Relaxed surfaces of Tl2Mn3F8 (R-3m)

Miller indices refer to the conventional cell with roughly a = 6.6 Å, c = 19.0 Å. A slab's termination, or an adsorbate's site, needn't be the most stable one. Unless it was free, the lattice is the bulk crystal's, which may come from another functional.

A (0001) slab (16 F, 6 Mn and 4 Tl atoms, net moment 30 μB), relaxed in r2SCAN+U:
26
Lattice="6.564 0 0 -3.282 5.6846 0 0 0 25.902" pbc="T T F"
Tl 0 0 7.357
F 1.744 1.007 8.797
F 4.82 1.007 8.797
F 3.282 3.671 8.797
F 0 3.79 8.764
Mn -1.639 2.843 9.841
Mn 1.639 2.843 9.841
Mn 0 5.682 9.841
F 3.282 1.895 10.894
F 0 2.096 10.945
F -1.467 4.637 10.945
F 1.467 4.637 10.945
Tl 0 0 12.474
Tl 0 3.79 13.428
F 0 1.694 14.957
F 3.282 1.895 15.008
F -1.815 4.838 14.957
F 1.815 4.838 14.957
Mn 1.639 0.946 16.061
Mn 4.925 0.946 16.061
Mn 3.282 3.792 16.061
F 0 0 17.138
F 3.282 0.119 17.105
F 1.744 2.783 17.105
F 4.82 2.783 17.105
Tl 0 3.79 18.545
